Relaxed structures: Fm-3m Mg2Ge(110) on F-43m GaSb(110)

1 cell of Mg2Ge(110) on 1 of GaSb(110), with [1-10] along [1-10]; the film is strained by −3.7% and −3.7% in the plane and +1.8% along its normal. The learned potential PET-MAD placed the film on the substrate, for up to three pairs of terminations. DFT then relaxed up to 6 Å on each side of the interface, with the rest of the substrate held and the rest of the film rigid, and the same atoms of each slab alone.

The interface (11 Ga, 10 Ge, 20 Mg and 11 Sb atoms), relaxed in r2SCAN+rVV10:
52
Lattice="4.3202 0 0 0 6.1097 0 0 0 60.48" pbc="T T F"
Sb 2.155 1.736 7.878
Ga 4.313 0.458 8.657
Ga 2.165 3.026 10.215
Sb 0.003 4.568 10.343
Ga 0.003 0.015 12.486
Sb 2.163 1.552 12.45
Ga 2.16 3.055 14.632
Sb 0 4.582 14.632
Ga 0 0 16.792
Sb 2.16 1.527 16.792
Ga 2.16 3.055 18.952
Sb 0 4.582 18.952
Ga 0 0 21.112
Sb 2.16 1.527 21.112
Ga 2.16 3.055 23.272
Sb 0 4.582 23.272
Sb 2.158 1.509 25.407
Ga 4.318 6.097 25.447
Ga 2.156 3.085 27.509
Sb 4.316 4.585 27.618
Sb 2.155 1.567 29.667
Ga 4.315 6.09 29.816
Mg 2.153 3.325 31.911
Ge 4.313 4.874 32.031
Mg 2.153 0.254 32.211
Mg 4.313 0.362 34.339
Ge 2.152 1.912 34.328
Mg 4.312 3.435 34.309
Mg 2.152 0.387 36.608
Mg 2.152 3.408 36.605
Ge 4.312 4.949 36.601
Mg 4.313 0.354 38.888
Ge 2.152 1.898 38.888
Mg 4.311 3.441 38.888
Mg 2.151 0.387 41.171
Mg 2.153 3.409 41.171
Ge 4.312 4.953 41.171
Mg 4.313 0.354 43.454
Ge 2.152 1.898 43.454
Mg 4.311 3.441 43.454
Mg 2.151 0.387 45.737
Mg 2.153 3.409 45.737
Ge 4.312 4.953 45.737
Mg 4.313 0.354 48.02
Ge 2.152 1.898 48.02
Mg 4.311 3.441 48.02
Mg 2.154 0.411 50.329
Mg 2.154 3.385 50.329
Ge 4.312 4.952 50.345
Mg 4.314 0.449 52.535
Mg 4.314 3.349 52.533
Ge 2.155 1.899 52.636

The strained slab of Fm-3m Mg2Ge(110) alone (10 Ge and 20 Mg atoms), relaxed in r2SCAN+rVV10:
30
Lattice="4.3202 0 0 0 6.1097 0 0 0 34.56" pbc="T T F"
Ge 4.311 4.948 6.933
Mg 2.151 0.29 7.056
Mg 2.15 3.496 7.055
Ge 2.151 1.893 9.246
Mg 4.311 0.323 9.267
Mg 4.311 3.464 9.267
Mg 2.15 0.376 11.565
Mg 2.15 3.411 11.565
Ge 4.31 4.949 11.584
Mg 4.31 0.35 13.848
Ge 2.149 1.894 13.848
Mg 4.309 3.438 13.848
Mg 2.148 0.383 16.131
Mg 2.15 3.405 16.132
Ge 4.309 4.949 16.131
Mg 4.31 0.35 18.415
Ge 2.149 1.894 18.414
Mg 4.309 3.438 18.414
Mg 2.148 0.383 20.697
Mg 2.15 3.405 20.698
Ge 4.309 4.949 20.698
Mg 4.31 0.35 22.981
Ge 2.149 1.894 22.981
Mg 4.309 3.438 22.98
Mg 2.152 0.407 25.29
Mg 2.151 3.381 25.289
Ge 4.31 4.948 25.305
Mg 4.311 0.445 27.496
Mg 4.311 3.345 27.494
Ge 2.152 1.895 27.596
